Relaxed point defects in BaTiO3 (R3m)

Each is one defect in a periodic cell, named by the atoms that it adds and removes. Nearby atoms may have rearranged, and its site needn't be the most stable one. Unless it was free, the lattice is the bulk crystal's, which may come from another functional.

Sb in place of one Ti atom (Ba12O36SbTi11, charge +1), loosely relaxed in r2SCAN:
60
Lattice="-5.6801 6.5588 -4.6628 2.84 8.1985 4.6628 5.6801 6.5588 -4.6628" pbc="T T T"
O -2.839 9.813 -6.899
O 2.844 9.784 -6.892
O -1.408 12.306 -6.915
O 1.412 12.304 -6.909
O -0.003 14.749 -6.914
O 1.447 17.234 -6.909
Sb -0.002 13.114 -5.786
Ba -5.675 6.56 -4.66
O -2.835 6.535 -4.567
O 2.84 6.539 -4.583
O -1.388 9.042 -4.569
O 1.396 9.033 -4.585
O 4.282 9.024 -4.59
O 0.004 11.496 -4.603
Ba 2.864 11.467 -4.647
O -1.403 13.931 -4.604
O 1.401 13.931 -4.608
O 4.229 13.965 -4.572
O 2.836 16.365 -4.567
Ti 5.697 9.823 -3.566
Ti -0.013 9.757 -3.526
Ti 2.904 14.797 -3.534
Ba 0.01 3.289 -2.334
Ba -2.826 8.203 -2.324
O 0.003 8.215 -2.271
Ba 2.832 8.206 -2.326
O -1.443 10.681 -2.251
Ba 0.003 13.118 -2.286
Ba 5.683 13.114 -2.324
O 4.265 15.575 -2.27
Ba 2.837 18.023 -2.325
O -1.384 5.766 -2.227
O 1.388 5.778 -2.234
O 1.446 10.678 -2.248
O 4.235 10.677 -2.244
O -2.831 13.094 -2.242
O 2.837 13.094 -2.244
O -1.396 15.584 -2.244
O 1.395 15.589 -2.249
Ti -2.839 11.487 -1.254
Ti 2.839 11.48 -1.257
Ti -0.004 16.385 -1.261
Ti 0.002 6.521 -1.23
Ti 5.687 16.412 -1.208
Ba 2.821 4.907 0.011
Ba 0.001 9.853 -0.006
Ba 5.682 9.874 0.017
Ba 2.841 14.744 0.003
O 1.394 2.48 0.088
O 0.001 4.9 0.086
O 1.451 7.402 0.093
O 2.846 9.805 0.099
O -1.392 12.311 0.096
O 1.391 12.318 0.103
O 4.29 12.32 0.097
O 7.078 12.317 0.084
Ti 2.776 8.234 1.125
Ti -0.01 13.125 1.089
Ti 5.692 13.115 1.083
O 1.415 9.016 2.397

Sb in place of one Ti atom (Ba12O36SbTi11, charge -1), loosely relaxed in r2SCAN:
60
Lattice="-5.6801 6.5588 -4.6628 2.84 8.1985 4.6628 5.6801 6.5588 -4.6628" pbc="T T T"
O 1.559 12.153 -7.004
O -2.851 9.778 -6.928
O 2.876 9.765 -6.935
Sb -0.002 13.075 -5.782
Ba 0.011 6.547 -4.653
Ba -5.666 6.561 -4.66
O -2.822 6.525 -4.598
O 2.848 6.519 -4.599
O -1.399 9.011 -4.567
O 1.434 8.998 -4.594
O 4.272 9.053 -4.641
Ba 2.866 11.474 -4.637
O 4.265 13.983 -4.591
O 2.857 16.397 -4.578
O 1.4 18.834 -4.613
O 0.021 11.373 -4.523
O 1.527 13.974 -4.445
Ti -0.004 9.754 -3.496
Ti 5.692 9.822 -3.548
Ti 2.922 14.802 -3.531
O 5.66 8.386 -2.396
O 4.145 5.612 -2.334
O -1.375 5.76 -2.273
O 1.39 5.767 -2.274
Ba -2.827 8.192 -2.327
O 0.013 8.206 -2.272
Ba 2.837 8.211 -2.32
O -1.436 10.648 -2.262
O -4.222 10.692 -2.289
O 1.461 10.651 -2.253
O 4.248 10.709 -2.294
Ba 0.017 13.116 -2.291
Ba 5.69 13.12 -2.324
Ba 2.848 18.02 -2.327
O -2.844 13.086 -2.212
O 2.874 13.108 -2.227
O -1.403 15.585 -2.225
O 1.418 15.617 -2.231
O 4.294 15.588 -2.247
Ti 0.01 6.497 -1.206
Ti -2.837 11.484 -1.236
Ti 2.852 11.514 -1.217
Ti 0.003 16.399 -1.245
Ti 5.693 16.435 -1.203
O 1.414 2.508 0.045
Ba 2.826 4.901 0.011
O 0.003 4.983 0.018
Ba 0.023 9.854 -0.004
Ba 5.684 9.85 0.004
O -1.378 12.285 0.037
O 1.447 12.281 0.05
O 1.43 7.403 0.076
O 2.852 9.807 0.086
O 4.271 12.263 0.061
O 4.168 7.376 0.208
Ti 2.78 8.241 1.131
Ti -0.007 13.128 1.085
Ti 5.703 13.125 1.082
Ba 2.856 11.485 2.319
O 1.42 9.001 2.426

Sb in place of one Ti atom (Ba12O36SbTi11, charge +1), loosely relaxed in HSE06:
60
Lattice="-5.6801 6.5588 -4.6628 2.84 8.1985 4.6628 5.6801 6.5588 -4.6628" pbc="T T T"
Ba 0.004 13.112 -9.314
O -2.844 9.801 -6.889
O 2.844 9.773 -6.879
O -1.407 12.31 -6.899
O 1.417 12.305 -6.895
O -0.003 14.751 -6.905
O 1.454 17.24 -6.899
Sb 0.002 13.118 -5.785
Ba 2.862 11.463 -4.652
O -2.835 6.529 -4.558
O 2.836 6.53 -4.574
O 1.386 9.038 -4.571
O 4.285 9.028 -4.579
O -1.369 9.051 -4.551
O 0.006 11.498 -4.592
O -1.404 13.931 -4.592
O 1.407 13.934 -4.595
O 4.218 13.973 -4.557
O 2.836 16.347 -4.551
Ti -0.002 9.749 -3.552
Ti 5.684 9.828 -3.607
Ti 2.908 14.798 -3.56
Ba -2.836 8.203 -2.338
O 0.002 8.21 -2.26
Ba 2.839 8.2 -2.338
Ba 0.002 13.116 -2.295
Ba 5.68 13.106 -2.331
O 4.273 15.579 -2.257
Ba 2.835 18.039 -2.335
O -1.377 5.77 -2.217
O 1.375 5.781 -2.223
O -1.448 10.683 -2.237
O 1.459 10.684 -2.228
O 4.225 10.682 -2.228
O -2.834 13.084 -2.233
O 2.836 13.085 -2.232
O -1.386 15.59 -2.23
O 1.386 15.597 -2.233
Ti -0.001 6.526 -1.27
Ti -2.84 11.488 -1.29
Ti 2.843 11.486 -1.284
Ti -0.005 16.388 -1.29
Ti 5.693 16.405 -1.26
Ba 2.823 4.901 -0.001
Ba 0.001 9.862 -0.014
Ba 5.682 9.871 0.001
Ba 2.84 14.738 -0.009
O 1.379 2.488 0.104
O -0.004 4.898 0.092
O 1.464 7.41 0.11
O 2.845 9.787 0.115
O -1.385 12.313 0.106
O 1.384 12.321 0.119
O 4.3 12.324 0.114
O 7.069 12.318 0.095
Ti 5.697 13.121 1.05
Ti 2.779 8.233 1.099
Ti -0.012 13.128 1.054
Ba 2.848 11.482 2.322
O 1.408 9.015 2.408

Sb in place of one Ti atom (Ba12O36SbTi11, charge -1), loosely relaxed in HSE06:
60
Lattice="-5.6801 6.5588 -4.6628 2.84 8.1985 4.6628 5.6801 6.5588 -4.6628" pbc="T T T"
O 1.544 12.167 -7.003
O -2.84 9.774 -6.914
O 2.862 9.759 -6.917
O 1.47 17.254 -6.93
Sb -0.005 13.048 -5.817
O -2.827 6.518 -4.586
O 2.85 6.505 -4.582
O 1.42 8.998 -4.571
O 4.275 9.061 -4.63
Ba 2.883 11.469 -4.642
O 4.269 13.991 -4.57
O 2.864 16.395 -4.561
O 1.392 18.836 -4.597
O -1.391 9.006 -4.549
O 0.016 11.352 -4.53
O 1.561 13.98 -4.43
Ti 5.689 9.799 -3.585
Ti 2.93 14.803 -3.559
Ti -0.005 9.738 -3.536
O 5.669 8.382 -2.413
O 4.168 5.618 -2.332
O -1.367 5.773 -2.251
Ba -2.823 8.198 -2.334
O 0.014 8.203 -2.255
Ba 2.837 8.212 -2.335
O 4.238 10.708 -2.266
Ba 0.019 13.116 -2.305
Ba 5.69 13.11 -2.335
Ba 2.849 17.998 -2.346
O 1.385 5.777 -2.248
O -1.445 10.66 -2.25
O 1.468 10.665 -2.24
O -2.847 13.08 -2.198
O 2.876 13.098 -2.207
O -1.394 15.593 -2.213
O 1.41 15.621 -2.214
O 4.3 15.593 -2.225
Ti -2.837 11.482 -1.268
Ti 0.003 16.397 -1.276
Ti 0.007 6.499 -1.227
Ti 2.853 11.511 -1.247
Ti 5.694 16.427 -1.241
O 1.41 2.516 0.049
Ba 2.811 4.898 0.007
O 0.005 4.981 0.036
Ba 5.685 9.844 -0.012
Ba 0.02 9.861 -0.021
O -1.371 12.299 0.049
Ba 2.853 14.738 0.005
O 1.431 7.417 0.095
O 2.842 9.808 0.102
O 1.433 12.295 0.069
O 4.28 12.269 0.083
O 4.142 7.39 0.219
Ti 2.774 8.242 1.099
Ti -0.019 13.131 1.055
Ti 5.713 13.121 1.056
Ba 2.853 11.492 2.313
O 1.408 9.012 2.443
Ba 2.851 8.201 4.642

Sb in place of one Ti atom (Ba12O36SbTi11, atomic moments summing to 0.9 μB), loosely relaxed in HSE06:
60
Lattice="-5.6801 6.5588 -4.6628 2.84 8.1985 4.6628 5.6801 6.5588 -4.6628" pbc="T T T"
Ba 0.008 13.121 -9.299
Ba 0.004 9.825 -6.982
O -2.846 9.803 -6.892
O 2.829 9.781 -6.913
O -1.418 12.294 -6.892
O 1.413 12.292 -6.9
O -0.02 14.711 -6.89
O 1.477 17.267 -6.885
Ti 2.922 8.273 -5.838
Sb 0.002 13.103 -5.759
O 4.182 8.972 -4.677
O -2.84 6.525 -4.561
O 2.825 6.505 -4.588
O -1.385 9.046 -4.557
O 1.387 9.028 -4.596
O -0.001 11.495 -4.596
Ba 2.859 11.477 -4.648
O -1.417 13.925 -4.589
O 1.397 13.92 -4.597
O 4.218 13.98 -4.583
Ba 0.018 16.414 -4.642
O 2.836 16.367 -4.56
Ti -0.012 9.705 -3.517
Ti 5.729 9.825 -3.501
Ti 2.95 14.836 -3.518
Ba 0.014 3.282 -2.329
O -1.397 5.773 -2.254
Ba -2.832 8.196 -2.309
Ba 2.832 8.191 -2.327
O 0 8.267 -2.299
O 4.236 10.68 -2.254
Ba 0.011 13.124 -2.299
Ba 5.687 13.132 -2.329
O 4.216 15.541 -2.3
O 1.382 5.788 -2.247
O -1.441 10.698 -2.24
O 1.473 10.685 -2.234
O -2.829 13.107 -2.233
O 2.843 13.068 -2.232
O -1.391 15.591 -2.234
O 1.377 15.59 -2.23
Ti -2.825 11.499 -1.267
Ti 2.846 11.481 -1.273
Ti -0.023 16.399 -1.266
Ti -0.005 6.443 -1.197
Ba 2.822 4.898 0.013
O -0.009 5.014 0
Ba 0.005 9.856 0.003
Ba 2.844 14.741 0
O 1.4 2.475 0.069
O 1.469 7.427 0.091
O 2.858 9.797 0.108
O -1.385 12.317 0.099
O 1.389 12.318 0.108
O 4.299 12.307 0.107
O 7.073 12.319 0.099
Ti 2.77 8.237 1.113
Ti 0 13.129 1.066
Ti 5.692 13.119 1.058
O 1.412 9.007 2.381
